Relaxed surfaces of TaY2GeC2 (P63/mmc)

Miller indices refer to the conventional cell with roughly a = 3.4 Å, c = 19.9 Å. A slab's termination, or an adsorbate's site, needn't be the most stable one. Unless it was free, the lattice is the bulk crystal's, which may come from another functional.

A (10-10) slab (16 C, 8 Ge, 8 Ta and 16 Y atoms), relaxed in r2SCAN with the first 24 atoms held:
48
Lattice="3.3647 0 0 0 20.1495 0 0 0 29.8695" pbc="T T F"
C 1.682 1.228 12.507
C 1.682 8.847 12.507
Y 1.682 12.73 12.507
Y 1.682 17.494 12.507
Ta 0 0 13.478
Ge 0 5.037 13.478
Ta 0 10.075 13.478
Ge 0 15.112 13.478
Y 1.682 2.655 14.449
Y 1.682 7.42 14.449
C 1.682 11.303 14.449
C 1.682 18.921 14.449
C 0 1.228 15.42
C 0 8.847 15.42
Y 0 12.73 15.42
Y 0 17.494 15.42
Ta 1.682 0 16.392
Ge 1.682 5.037 16.392
Ta 1.682 10.075 16.392
Ge 1.682 15.112 16.392
Y 0 2.655 17.363
Y 0 7.42 17.363
C 0 11.303 17.363
C 0 18.921 17.363
Ge 0 5.037 8.042
Y 1.682 2.401 8.511
Y 1.682 7.674 8.511
C 0 1.201 9.668
C 0 8.874 9.668
Ge 1.682 5.037 10.122
Ta 1.682 0.094 10.822
Ta 1.682 9.981 10.822
Y 0 2.8 11.489
Y 0 7.274 11.489
C 0 11.244 11.554
C 0 18.98 11.554
C 1.682 1.17 18.315
C 1.682 8.905 18.315
Y 1.682 12.875 18.38
Y 1.682 17.349 18.38
Ta 0 10.169 19.047
Ta 0 20.056 19.047
Ge 0 15.112 19.747
C 1.682 11.276 20.202
C 1.682 18.948 20.202
Y 0 12.475 21.358
Y 0 17.749 21.358
Ge 1.682 15.112 21.828

A (10-14) slab (20 C, 10 Ge, 10 Ta and 20 Y atoms), relaxed in r2SCAN with the first 20 atoms held:
60
Lattice="3.3647 0 0 0 23.2778 0 0 0 28.3006" pbc="T T F"
C 1.682 15.892 11.854
Y 0 14.171 11.98
Y 1.682 8.587 12.117
C 0 3.767 12.695
C 1.682 6.379 13.084
Y 0 1.559 13.662
Y 1.682 19.254 13.798
C 0 17.532 13.924
Ta 1.682 4.344 14.15
Ge 0 10.163 14.15
Ta 1.682 15.983 14.15
Ge 0 21.802 14.15
C 0 14.433 14.376
Y 1.682 12.711 14.502
Y 0 7.128 14.639
C 1.682 2.308 15.217
C 0 4.92 15.606
Y 1.682 0.1 16.184
Y 0 17.795 16.321
C 1.682 16.073 16.447
C 0 6.702 8.079
Y 0 4.526 8.507
Y 1.682 21.972 8.514
C 0 20.355 8.965
Ge 0 1.214 9.231
Ta 1.682 7.084 9.245
Ge 0 12.843 9.231
Y 0 9.882 9.281
Y 1.682 15.664 9.408
C 0 17.373 9.404
Ta 1.682 18.85 9.427
C 1.682 5.186 10.14
C 0 7.848 10.698
Y 1.682 3.044 11.11
Ge 1.682 11.742 11.129
Ge 1.682 0.132 11.261
Y 0 20.849 11.328
C 1.682 19.029 11.454
Ta 0 5.804 11.687
Ta 0 17.386 11.715
Ta 0 2.884 16.614
Ta 0 14.579 16.585
C 1.682 12.936 16.846
Ge 1.682 8.555 17.039
Y 0 11.116 16.973
Y 1.682 5.643 17.191
Ge 1.682 20.223 17.171
C 0 0.839 17.603
C 1.682 3.501 18.16
Ta 1.682 13.115 18.874
C 0 14.592 18.897
Y 1.682 16.302 18.892
Y 0 22.084 19.019
Ta 1.682 1.604 19.055
Ge 0 7.474 19.07
Ge 0 19.123 19.069
C 0 11.611 19.336
Y 0 4.161 19.793
Y 1.682 9.993 19.787
C 0 1.986 20.222

A (10-14) slab (28 C, 14 Ge, 14 Ta and 28 Y atoms), relaxed in r2SCAN with the first 20 atoms held:
84
Lattice="3.3647 0 0 0 23.2778 0 0 0 33.3452" pbc="T T F"
C 0 14.433 14.376
Y 1.682 12.711 14.502
Y 0 7.128 14.639
C 1.682 2.308 15.217
C 0 4.92 15.606
Y 1.682 0.1 16.184
Y 0 17.795 16.321
C 1.682 16.073 16.447
Ta 0 2.885 16.673
Ge 1.682 8.704 16.673
Ta 0 14.524 16.673
Ge 1.682 20.343 16.673
C 1.682 12.974 16.898
Y 0 11.252 17.025
Y 1.682 5.669 17.161
C 0 0.849 17.739
C 1.682 3.461 18.128
Y 0 21.919 18.706
Y 1.682 16.336 18.843
C 0 14.614 18.969
C 0 6.84 8.111
Y 0 4.648 8.515
Y 1.682 22.019 8.531
C 0 20.421 9.01
Ge 0 1.29 9.211
Y 0 9.928 9.227
Ge 0 12.892 9.198
Ta 1.682 7.186 9.291
Y 1.682 15.746 9.403
C 0 17.445 9.422
Ta 1.682 18.924 9.469
C 1.682 5.281 10.159
C 0 7.962 10.74
Y 1.682 3.122 11.094
Ge 1.682 11.819 11.061
Ge 1.682 0.202 11.198
Y 0 20.909 11.394
C 1.682 19.094 11.497
Ta 0 5.894 11.711
Ta 0 17.438 11.737
C 1.682 15.933 11.835
Y 0 14.225 11.959
Y 1.682 8.795 12.123
C 0 3.782 12.692
C 1.682 6.427 13.09
Y 0 1.537 13.616
C 0 17.545 13.941
Y 1.682 19.277 13.867
Ta 1.682 4.336 14.158
Ta 1.682 15.984 14.17
Ge 0 21.72 14.344
Ge 0 10.072 14.393
Ge 0 7.327 19.001
Ge 0 18.975 18.953
Ta 1.682 1.433 19.188
Ta 1.682 13.063 19.175
C 0 11.502 19.404
Y 1.682 9.77 19.478
Y 0 4.232 19.729
C 1.682 22.62 20.255
C 0 1.987 20.654
Y 1.682 20.252 21.222
Y 0 14.822 21.386
C 1.682 13.114 21.51
Ta 0 11.609 21.609
Ta 0 23.153 21.634
C 1.682 9.953 21.848
Y 0 8.138 21.952
Ge 1.682 5.567 22.147
Y 1.682 2.647 22.251
Ge 1.682 17.228 22.284
C 0 21.085 22.605
C 1.682 0.488 23.186
Ta 1.682 10.123 23.876
C 0 11.602 23.923
Y 1.682 13.301 23.942
Ge 0 4.48 24.134
Ge 0 16.155 24.148
Y 0 19.119 24.118
Ta 1.682 21.861 24.054
C 0 8.626 24.335
Y 0 1.121 24.83
Y 1.682 7.028 24.814
C 0 22.207 25.234

A (0001) slab (4 C, 2 Ge, 2 Ta and 4 Y atoms), relaxed in r2SCAN with the first 5 atoms held:
12
Lattice="3.3647 0 0 -1.6823 2.9139 0 0 0 33.0673" pbc="T T F"
Y 1.682 0.971 12.96
Ge 0 0 15.343
Y 1.682 0.971 17.725
C 0 1.943 19.152
Ta 0 0 20.38
Y 0 1.943 7.684
C 1.682 0.971 9.08
Ta 0 0 10.319
C 0 1.943 11.54
C 1.682 0.971 21.594
Y 0 1.943 23.051
Ge 0 0 25.509

A (10-15) slab (20 C, 10 Ge, 10 Ta and 20 Y atoms), relaxed in r2SCAN with the first 23 atoms held:
60
Lattice="3.3647 0 0 1.6823 24.8651 0 0 0 27.7586" pbc="T T F"
Ge 1.682 10.539 12.108
Y 1.682 7.47 12.287
C 3.365 2.616 12.373
C 1.682 17.893 12.631
Y 3.365 13.038 12.717
Ta 3.365 16.328 12.699
Y 3.365 19.618 12.68
C 1.682 14.764 12.766
C 1.682 5.175 13.025
Y 3.365 0.321 13.111
Ge 1.682 22.118 13.289
Ta 1.682 3.042 13.879
Ge 3.365 8.831 14.47
Y 3.365 5.763 14.648
C 1.682 0.908 14.734
C 3.365 16.185 14.992
Y 1.682 17.911 15.042
Y 1.682 11.331 15.078
C 3.365 13.056 15.127
Ta 1.682 14.621 15.06
C 3.365 3.468 15.386
Y 3.365 23.479 15.472
Ge 3.365 20.41 15.65
Y 3.365 22.906 7.72
Y 3.365 16.61 7.929
C 1.682 21.248 7.997
C 3.365 6.006 8.091
C 1.682 18.247 8.114
Y 3.365 3.798 8.291
Ta 3.365 19.72 8.298
Ge 3.365 0.464 8.671
Ta 1.682 6.273 9.285
Y 3.365 9.083 9.741
C 1.682 4.292 9.978
Ge 3.365 11.934 10.03
Y 1.682 14.695 10.323
C 3.365 19.655 10.33
C 3.365 16.458 10.362
Ta 1.682 17.98 10.418
Y 1.682 21.469 10.403
Ge 3.365 24.019 10.599
Y 1.682 2.065 10.728
C 3.365 6.877 10.815
Ta 3.365 4.748 11.589
Ta 3.365 1.383 16.17
Ge 1.682 7.563 16.396
Y 1.682 4.134 17.024
C 1.682 24.077 16.959
Ta 3.365 12.988 17.194
C 1.682 14.471 17.325
C 1.682 11.455 17.482
Y 3.365 16.178 17.455
Y 3.365 9.745 17.679
C 1.682 1.843 17.756
Ge 1.682 18.971 17.788
Y 1.682 21.848 18.004
Ge 3.365 6.505 18.165
Ta 3.365 24.701 18.444
Y 3.365 2.286 19.465
C 3.365 0.115 19.647

A (10-16) slab (20 C, 10 Ge, 10 Ta and 20 Y atoms), relaxed in r2SCAN with the first 26 atoms held:
60
Lattice="3.3647 0 0 0 26.6772 0 0 0 28.1158" pbc="T T F"
C 1.682 0.262 11.662
Y 0 8.121 12.052
C 1.682 9.836 12.253
Ta 0 11.4 12.325
Ta 1.682 24.738 12.325
C 1.682 12.964 12.396
Y 0 14.678 12.598
C 1.682 22.538 12.987
Y 0 0.703 13.331
Ge 0 3.776 13.425
Ge 1.682 17.114 13.425
Y 1.682 20.187 13.519
C 0 25.029 13.863
Y 1.682 6.211 14.253
C 0 7.926 14.454
Ta 1.682 9.49 14.526
Ta 0 22.829 14.526
C 0 11.054 14.597
Y 1.682 12.769 14.798
C 0 20.628 15.188
Y 1.682 25.471 15.532
Ge 1.682 1.866 15.626
Ge 0 15.204 15.626
Y 0 18.277 15.72
C 1.682 23.12 16.064
Y 0 4.302 16.454
Y 0 12.117 7.597
C 1.682 13.732 7.927
Y 0 18.401 7.944
C 1.682 16.726 8.072
Ta 0 15.185 8.237
C 1.682 26.243 8.934
Y 1.682 24.032 8.995
Ge 1.682 20.717 9.111
Y 1.682 10.088 9.825
C 0 11.764 10.027
Ta 1.682 13.283 10.194
Ta 0 26.454 10.157
C 0 14.941 10.261
Y 1.682 16.733 10.492
C 0 24.42 10.719
Ge 0 19.252 10.91
Y 1.682 2.605 10.958
Y 0 22.136 11.299
Ge 1.682 5.467 11.414
Ta 0 7.636 16.496
C 1.682 6.055 16.58
Ta 1.682 20.954 16.664
C 1.682 9.107 16.772
Y 0 10.801 17.048
C 1.682 18.731 17.249
Ge 0 0.69 17.562
Ge 1.682 13.563 17.634
Y 0 23.584 17.752
Y 1.682 16.411 18.092
C 0 21.253 18.285
Ta 0 19.195 18.787
Ge 1.682 25.871 18.762
C 1.682 19.36 20.01
Y 1.682 21.533 20.035

A (10-13) slab (16 C, 8 Ge, 8 Ta and 16 Y atoms), relaxed in r2SCAN with the first 21 atoms held:
48
Lattice="3.3647 0 0 1.6823 21.964 0 0 0 27.5382" pbc="T T F"
C 1.682 6.183 11.782
Ta 3.365 18.485 11.825
C 3.365 8.823 11.869
C 1.682 16.972 12.228
Ge 1.682 12.704 12.494
Y 3.365 15.276 12.551
Y 1.682 4.101 12.996
Ta 3.365 6.923 13.162
Y 1.682 9.745 13.328
Ge 1.682 1.142 13.83
Y 1.682 20.534 13.773
C 3.365 18.838 14.096
C 3.365 5.023 14.455
C 1.682 7.663 14.542
Ta 1.682 17.325 14.499
C 3.365 15.812 14.901
Ge 3.365 11.544 15.167
Y 1.682 14.116 15.224
Y 3.365 2.941 15.67
Ta 1.682 5.763 15.835
Y 3.365 8.586 16.001
Y 1.682 8.214 7.722
Y 3.365 0.641 8.172
Ge 1.682 3.168 8.768
C 3.365 21.062 8.788
C 3.365 7.791 9.228
Ta 1.682 19.642 9.434
C 3.365 18.163 9.603
Y 1.682 16.464 9.834
Y 3.365 5.375 10.09
Ge 3.365 13.627 10.152
Y 3.365 10.762 10.334
Ge 3.365 2.44 10.746
Ta 1.682 7.996 10.758
Y 3.365 21.857 11.095
C 1.682 20.069 11.43
Ge 3.365 0.135 16.176
Y 3.365 19.361 16.497
C 1.682 17.672 16.747
Ta 3.365 16.207 16.921
C 1.682 3.996 16.987
C 3.365 6.597 17.264
Ge 1.682 10.659 17.491
C 1.682 14.76 17.537
Y 3.365 13.165 18.059
Ta 3.365 4.814 18.358
Y 1.682 7.477 18.769
C 1.682 5.393 19.443

A (10-12) slab (16 C, 8 Ge, 8 Ta and 16 Y atoms), relaxed in r2SCAN with the first 20 atoms held:
48
Lattice="3.3647 0 0 0 20.9753 0 0 0 28.9052" pbc="T T F"
Y 1.682 0.662 11.925
C 0 19.996 12.461
Y 1.682 10.879 12.858
Ta 0 8.059 13.053
Ta 1.682 18.547 13.053
Y 1.682 5.238 13.248
C 0 17.097 13.645
Y 1.682 15.456 14.181
C 1.682 8.969 14.327
Ge 1.682 2.41 14.453
Ge 0 12.898 14.453
C 0 6.339 14.578
Y 0 20.827 14.724
C 1.682 19.187 15.26
Y 0 10.07 15.657
Ta 1.682 7.249 15.852
Ta 0 17.737 15.852
Y 0 4.429 16.048
C 1.682 16.287 16.444
Y 0 14.647 16.981
Y 1.682 7.496 7.593
Y 0 1.16 8.917
C 0 8.082 9.032
Ge 1.682 3.757 9.085
C 1.682 20.669 9.698
Y 0 5.996 10.334
Ta 1.682 8.732 10.529
Ta 0 19.329 10.512
C 1.682 17.905 10.87
Ge 0 3.206 11.253
Y 0 16.263 11.34
C 0 9.663 11.558
C 1.682 7.087 11.751
Ge 1.682 13.583 11.991
Ge 0 1.725 16.914
C 0 8.221 17.154
C 1.682 5.645 17.347
Y 1.682 20.02 17.565
Ge 1.682 12.102 17.652
C 0 18.379 18.035
Ta 0 6.577 18.376
Ta 1.682 16.955 18.393
Y 1.682 9.312 18.571
C 0 15.614 19.207
Ge 0 11.551 19.82
C 1.682 7.226 19.873
Y 1.682 14.148 19.988
Y 0 7.812 21.312

A (1 0 -1 10) slab (28 C, 14 Ge, 14 Ta and 28 Y atoms), relaxed in r2SCAN with the first 53 atoms held:
84
Lattice="3.3647 0 0 0 35.4272 0 0 0 31.269" pbc="T T F"
Ta 0 6.667 12.044
Ta 1.682 24.38 12.044
Y 1.682 19.675 12.069
C 1.682 22.084 12.138
C 1.682 8.164 12.501
Y 1.682 1.162 12.622
Ge 0 14.325 12.872
Ge 1.682 32.039 12.872
Y 0 9.775 13.123
C 0 2.773 13.243
C 0 24.28 13.606
Ta 1.682 4.27 13.701
Y 0 17.278 13.727
Ta 0 21.984 13.701
Y 0 26.689 13.675
C 0 19.687 13.796
C 0 5.767 14.159
Y 0 34.193 14.279
Ge 1.682 11.929 14.53
Ge 0 29.642 14.53
Y 1.682 7.378 14.78
C 1.682 0.376 14.901
C 1.682 21.883 15.264
Y 1.682 24.293 15.332
Ta 0 1.873 15.358
Y 1.682 14.881 15.384
Ta 1.682 19.587 15.358
C 1.682 17.291 15.453
C 1.682 3.371 15.816
Y 1.682 31.796 15.937
Ge 0 9.532 16.187
Ge 1.682 27.245 16.187
Y 0 4.981 16.437
C 0 33.406 16.558
C 0 19.487 16.921
Y 0 12.484 17.041
Ta 0 17.19 17.016
Y 0 21.896 16.99
Ta 1.682 34.904 17.016
C 0 14.894 17.11
C 0 0.974 17.473
Y 0 29.399 17.594
Ge 1.682 7.135 17.844
Ge 0 24.849 17.844
Y 1.682 2.585 18.095
C 1.682 31.01 18.215
C 1.682 17.09 18.578
Y 1.682 19.499 18.647
Y 1.682 10.088 18.699
Ta 1.682 14.794 18.673
Ta 0 32.507 18.673
C 1.682 12.497 18.768
C 1.682 34.005 19.131
Y 0 8.559 7.633
C 1.682 10.034 8.352
Ta 0 11.375 9.014
C 1.682 12.902 9.244
Y 1.682 6.014 9.273
Y 0 14.592 9.573
C 0 7.595 9.894
Ge 0 17.793 10.186
Ta 1.682 9.011 10.444
Y 0 22.27 10.386
C 0 24.413 10.816
C 0 10.604 10.91
Y 0 3.586 10.986
Ge 1.682 16.206 11.486
C 1.682 5.172 11.567
Y 1.682 12.266 11.566
Ge 1.682 23.248 19.284
Ge 0 5.106 19.356
Y 0 0.072 19.759
C 0 10.164 20.28
Ta 0 12.445 20.272
C 0 14.733 20.283
Y 0 17.168 20.307
Y 0 7.729 20.553
Ge 0 21.332 20.599
Ge 1.682 19.584 21.65
Ta 1.682 10.222 21.884
C 1.682 12.335 21.907
Y 1.682 14.669 22
C 0 10.049 23.099
Y 0 12.156 23.702

A (10-18) slab (24 C, 12 Ge, 12 Ta and 24 Y atoms), relaxed in r2SCAN with the first 45 atoms held:
72
Lattice="3.3647 0 0 0 30.8126 0 0 0 31.2825" pbc="T T F"
C 1.682 7.23 11.906
Ta 0 8.767 12.199
Ge 0 16.471 12.199
Ta 0 24.174 12.199
C 1.682 10.305 12.493
C 0 21.901 12.541
Y 0 19.498 12.731
Y 0 11.973 12.938
Y 1.682 3.357 13.367
Y 1.682 26.645 13.573
C 0 5.025 13.811
C 1.682 24.242 13.764
Ta 1.682 6.563 14.105
Ge 1.682 14.266 14.105
Ta 1.682 21.969 14.105
Ge 1.682 29.672 14.105
C 0 8.101 14.399
C 1.682 19.696 14.446
Y 1.682 17.294 14.637
Y 1.682 9.769 14.843
Y 0 1.152 15.272
Y 0 24.44 15.479
C 1.682 2.821 15.717
C 0 22.038 15.669
Ta 0 4.358 16.01
Ge 0 12.062 16.01
Ta 0 19.765 16.01
Ge 0 27.468 16.01
C 1.682 5.896 16.304
C 0 17.492 16.352
Y 0 15.089 16.542
Y 0 7.564 16.749
Y 1.682 29.76 17.178
Y 1.682 22.236 17.384
C 0 0.616 17.622
C 1.682 19.833 17.575
Ta 1.682 2.154 17.916
Ge 1.682 9.857 17.916
Ta 1.682 17.56 17.916
Ge 1.682 25.263 17.916
C 0 3.692 18.21
C 1.682 15.287 18.257
Y 1.682 12.885 18.448
Y 1.682 5.36 18.654
Y 0 20.031 19.29
Y 0 10.136 7.614
C 1.682 11.686 8.171
Ta 0 13.079 8.689
C 1.682 14.627 8.769
Y 0 16.308 8.954
Y 1.682 7.803 9.524
C 0 9.435 9.969
Ta 1.682 10.909 10.357
Ge 1.682 18.336 10.48
C 0 12.528 10.654
Y 1.682 21.846 10.798
C 1.682 24.061 10.977
Y 1.682 14.244 11.142
Y 0 5.586 11.489
C 0 17.655 19.517
Ge 0 23.907 19.515
Ge 0 8.027 19.633
Ta 0 15.44 19.765
C 0 13.13 20.025
Y 0 10.742 20.543
Ge 1.682 22.095 20.937
Y 1.682 17.905 21.272
C 1.682 15.498 21.415
Ta 1.682 13.397 21.594
Ge 0 20.536 22.246
C 0 13.357 22.829
Y 0 15.508 23.198

A (10-18) slab (36 C, 18 Ge, 18 Ta and 36 Y atoms), relaxed in r2SCAN with the first 47 atoms held:
108
Lattice="3.3647 0 0 0 30.8126 0 0 0 36.999" pbc="T T F"
Y 1.682 9.769 14.843
Y 0 1.152 15.272
Y 0 24.44 15.479
C 1.682 2.821 15.717
C 0 22.038 15.669
Ta 0 4.358 16.01
Ge 0 12.062 16.01
Ta 0 19.765 16.01
Ge 0 27.468 16.01
C 1.682 5.896 16.304
C 0 17.492 16.352
Y 0 15.089 16.542
Y 0 7.564 16.749
Y 1.682 29.76 17.178
Y 1.682 22.236 17.384
C 0 0.616 17.622
C 1.682 19.833 17.575
Ta 1.682 2.154 17.916
Ge 1.682 9.857 17.916
Ta 1.682 17.56 17.916
Ge 1.682 25.263 17.916
C 0 3.692 18.21
C 1.682 15.287 18.257
Y 1.682 12.885 18.448
Y 1.682 5.36 18.654
Y 0 27.556 19.083
Y 0 20.031 19.29
C 0 17.628 19.48
C 1.682 29.224 19.528
Ge 0 7.653 19.822
Ta 0 15.356 19.822
Ge 0 23.059 19.822
Ta 0 30.762 19.822
C 1.682 1.487 20.115
C 0 13.083 20.163
Y 0 10.68 20.353
Y 0 3.155 20.56
Y 1.682 25.351 20.989
Y 1.682 17.827 21.195
C 1.682 15.424 21.386
C 0 27.02 21.433
Ge 1.682 5.448 21.727
Ta 1.682 13.151 21.727
Ge 1.682 20.854 21.727
Ta 1.682 28.557 21.727
C 0 30.095 22.021
C 1.682 10.878 22.068
Y 0 10.226 7.656
C 1.682 11.759 8.251
Ta 0 13.139 8.795
C 1.682 14.678 8.861
Y 0 16.342 8.919
Y 1.682 7.854 9.512
C 0 9.488 9.994
Ta 1.682 10.953 10.413
Ge 1.682 18.501 10.358
Y 1.682 21.799 10.749
C 0 12.597 10.753
C 1.682 23.995 11.057
Y 1.682 14.327 11.277
Y 0 5.61 11.473
C 1.682 7.243 11.88
Ge 0 16.799 11.894
Ta 0 8.778 12.19
Ta 0 23.981 12.282
C 1.682 10.306 12.527
C 0 21.898 12.505
Y 0 19.565 12.722
Y 0 11.944 13.017
Y 1.682 3.382 13.375
Y 1.682 26.613 13.385
C 0 5.033 13.796
C 1.682 24.207 13.906
Ta 1.682 6.568 14.119
Ta 1.682 21.956 14.169
Ge 1.682 14.022 14.347
Ge 1.682 29.36 14.272
C 0 8.1 14.402
C 1.682 19.682 14.446
Y 1.682 17.272 14.6
Y 1.682 8.45 22.259
Y 1.682 0.914 22.469
Y 0 15.582 23.089
Y 0 23.163 23.083
C 0 13.192 23.27
C 1.682 24.865 23.316
Ta 0 26.46 23.421
Ta 0 10.92 23.638
Ge 0 18.474 23.884
C 1.682 27.857 23.912
C 0 8.654 23.958
Ge 0 2.903 24.113
Y 0 6.117 24.148
Y 0 29.493 24.424
Y 1.682 13.405 24.963
C 1.682 11.009 25.218
Ge 1.682 16.961 25.33
Ge 1.682 1.276 25.531
Ta 1.682 8.773 25.459
C 1.682 6.435 25.724
Y 1.682 4.081 26.473
Ge 0 15.324 26.877
Y 0 11.238 26.97
C 0 8.829 27.111
Ta 0 6.732 27.284
Ge 1.682 13.688 28
C 1.682 6.665 28.526
Y 1.682 8.823 28.898

A (10-17) slab (24 C, 12 Ge, 12 Ta and 24 Y atoms), relaxed in r2SCAN with the first 41 atoms held:
72
Lattice="3.3647 0 0 1.6823 28.6714 0 0 0 30.6908" pbc="T T F"
C 1.682 8.46 12.078
Y 3.365 20.757 12.087
Ta 3.365 10.014 12.269
C 1.682 11.569 12.46
Y 1.682 27.944 12.452
Ge 3.365 2.328 12.781
Y 3.365 13.262 12.793
C 1.682 25.559 12.802
Ta 1.682 23.314 13.293
Y 1.682 4.693 13.793
Ge 1.682 15.628 13.805
C 1.682 21.069 13.785
C 3.365 6.387 14.126
Y 1.682 18.684 14.135
Ta 1.682 7.941 14.317
C 3.365 9.496 14.508
Y 3.365 25.871 14.5
Ge 1.682 0.255 14.829
Y 1.682 11.189 14.841
C 3.365 23.486 14.85
Ta 3.365 21.241 15.341
Y 3.365 2.62 15.841
C 3.365 18.996 15.833
Ge 3.365 13.555 15.853
C 1.682 4.314 16.174
Y 3.365 16.611 16.183
Ta 3.365 5.868 16.365
Y 1.682 23.798 16.547
C 1.682 7.423 16.556
Y 3.365 9.116 16.889
C 1.682 21.413 16.897
Ge 1.682 26.854 16.877
Ta 1.682 19.168 17.389
Y 1.682 0.548 17.889
Ge 1.682 11.482 17.901
C 1.682 16.923 17.88
C 3.365 2.241 18.222
Y 1.682 14.538 18.23
Ta 1.682 3.796 18.413
C 3.365 5.35 18.604
Y 3.365 21.725 18.595
Y 3.365 11.084 7.607
C 1.682 12.668 8.065
C 1.682 15.641 8.433
Y 3.365 17.317 8.437
Ta 3.365 14.091 8.483
Y 1.682 8.887 9.669
Ge 1.682 19.518 9.801
Y 1.682 22.842 9.937
C 3.365 10.547 10.003
C 1.682 25.045 10.031
Ta 1.682 12.045 10.288
C 3.365 13.698 10.482
Y 1.682 15.459 10.849
Ta 3.365 25.181 11.264
Ge 3.365 17.927 11.461
C 3.365 23.103 11.675
Y 3.365 6.788 11.772
Ge 3.365 25.4 18.655
Y 1.682 6.994 18.973
C 3.365 19.367 18.978
Ta 3.365 17.168 19.374
Ge 3.365 9.745 19.746
C 3.365 14.884 19.788
Ge 1.682 23.814 20.252
Y 3.365 12.527 20.452
Y 1.682 19.719 20.708
C 1.682 17.332 21.017
Ta 1.682 15.246 21.336
Ge 3.365 22.325 21.581
C 3.365 15.29 22.572
Y 3.365 17.46 22.793

A (10-17) slab (36 C, 18 Ge, 18 Ta and 36 Y atoms), relaxed in r2SCAN with the first 37 atoms held:
108
Lattice="3.3647 0 0 1.6823 28.6714 0 0 0 36.8342" pbc="T T F"
Ta 3.365 21.241 15.341
Y 3.365 2.62 15.841
C 3.365 18.996 15.833
Ge 3.365 13.555 15.853
C 1.682 4.314 16.174
Y 3.365 16.611 16.183
Ta 3.365 5.868 16.365
Y 1.682 23.798 16.547
C 1.682 7.423 16.556
Y 3.365 9.116 16.889
C 1.682 21.413 16.897
Ge 1.682 26.854 16.877
Ta 1.682 19.168 17.389
Y 1.682 0.548 17.889
Ge 1.682 11.482 17.901
C 1.682 16.923 17.88
C 3.365 2.241 18.222
Y 1.682 14.538 18.23
Ta 1.682 3.796 18.413
C 3.365 5.35 18.604
Y 3.365 21.725 18.595
Y 1.682 7.044 18.937
C 3.365 19.34 18.945
Ge 3.365 24.781 18.925
Ta 3.365 17.095 19.437
Ge 3.365 9.409 19.949
C 3.365 14.85 19.928
Y 1.682 27.146 19.937
C 1.682 0.168 20.269
Y 3.365 12.465 20.278
Ta 3.365 1.723 20.461
Y 1.682 19.652 20.643
C 1.682 3.277 20.652
Y 3.365 4.971 20.984
C 1.682 17.267 20.993
Ge 1.682 22.708 20.973
Ta 1.682 15.022 21.484
Y 3.365 11.174 7.646
C 1.682 12.741 8.147
Y 3.365 17.359 8.515
Ta 3.365 14.153 8.602
C 1.682 15.695 8.569
Y 1.682 8.923 9.649
Ge 1.682 19.63 9.792
C 3.365 10.581 10.026
Y 1.682 22.965 9.966
C 1.682 25.188 10.122
Ta 1.682 12.074 10.35
C 3.365 13.737 10.591
Y 1.682 15.5 11.003
Ta 3.365 25.233 11.349
Ge 3.365 18.031 11.437
Y 3.365 6.793 11.745
C 3.365 23.175 11.719
C 1.682 8.449 12.044
Y 1.682 27.907 12.033
Y 3.365 20.86 12.083
Ta 3.365 10.002 12.263
C 1.682 11.547 12.507
Ge 3.365 2.085 12.803
Y 3.365 13.217 12.889
C 1.682 25.599 12.949
Ta 1.682 23.371 13.378
Y 1.682 4.64 13.797
C 1.682 21.079 13.793
C 3.365 6.362 14.094
Ge 1.682 15.383 14.077
Y 1.682 18.671 14.095
Ge 1.682 0.55 14.33
Ta 1.682 7.903 14.331
C 3.365 9.462 14.503
Y 3.365 26.039 14.493
Y 1.682 11.138 14.849
C 3.365 23.527 14.86
Ge 1.682 7.523 21.762
Y 3.365 24.975 21.908
C 1.682 12.79 21.978
Y 1.682 10.41 22.32
C 1.682 26.734 22.271
Ta 3.365 28.371 22.456
C 3.365 1.178 22.738
Y 3.365 17.575 22.686
Y 1.682 2.859 23.048
C 3.365 15.183 23.028
Ge 3.365 20.579 23.281
Ta 3.365 12.946 23.539
C 3.365 10.699 23.992
Y 3.365 8.154 24.285
Y 1.682 23.033 24.277
C 3.365 24.733 24.294
Ta 1.682 26.329 24.273
Ge 3.365 4.948 24.537
Y 1.682 15.509 24.7
C 3.365 27.744 24.695
Ge 1.682 19.024 24.877
Y 3.365 0.725 25.138
C 1.682 13.127 25.111
Ta 1.682 10.894 25.475
C 1.682 8.58 25.838
Ge 1.682 3.427 26.062
Ge 3.365 17.535 26.519
Y 1.682 6.297 26.785
Y 3.365 13.444 26.843
C 3.365 11.046 27.117
Ta 3.365 8.96 27.387
Ge 1.682 15.988 27.723
C 1.682 8.936 28.628
Y 1.682 11.117 28.906

A (10-11) slab (16 C, 8 Ge, 8 Ta and 16 Y atoms), relaxed in r2SCAN with the first 26 atoms held:
48
Lattice="3.3647 0 0 1.6823 20.3591 0 0 0 29.8592" pbc="T T F"
C 1.682 0.52 11.911
Ge 1.682 14.539 11.976
C 3.365 10.63 12.392
Ta 1.682 19.525 12.697
C 1.682 8.06 13.002
Ge 3.365 4.151 13.418
C 3.365 18.17 13.482
Y 1.682 11.904 13.558
Y 1.682 1.655 14.038
Ta 3.365 9.137 14.139
Y 1.682 16.619 14.239
Y 1.682 6.37 14.72
C 3.365 0.103 14.795
Ge 3.365 14.122 14.86
C 1.682 10.213 15.276
Ta 3.365 19.108 15.581
C 3.365 7.643 15.886
Ge 1.682 3.734 16.302
Y 3.365 11.487 16.441
C 1.682 17.753 16.366
Y 3.365 1.238 16.922
Ta 1.682 8.72 17.023
Y 3.365 16.202 17.123
Y 3.365 5.953 17.604
Ge 1.682 13.705 17.744
C 3.365 20.045 17.679
Ge 3.365 4.974 8.033
Y 1.682 2.303 8.122
Y 1.682 7.519 8.883
C 3.365 0.949 9.095
Ge 1.682 4.665 10.088
Ta 3.365 20.047 10.065
C 3.365 8.523 10.205
C 1.682 18.684 10.588
Y 3.365 2.245 11.136
Y 3.365 17.083 11.253
Ta 1.682 9.461 11.506
Y 3.365 6.676 11.767
C 3.365 9.841 18.179
Ta 1.682 18.69 18.205
C 1.682 7.264 18.733
C 3.365 17.453 19.185
Y 1.682 11.138 19.433
Ta 3.365 8.379 19.61
Ge 3.365 13.541 20.059
Y 1.682 16.077 20.117
C 1.682 9.196 21.002
Y 3.365 9.909 22.379
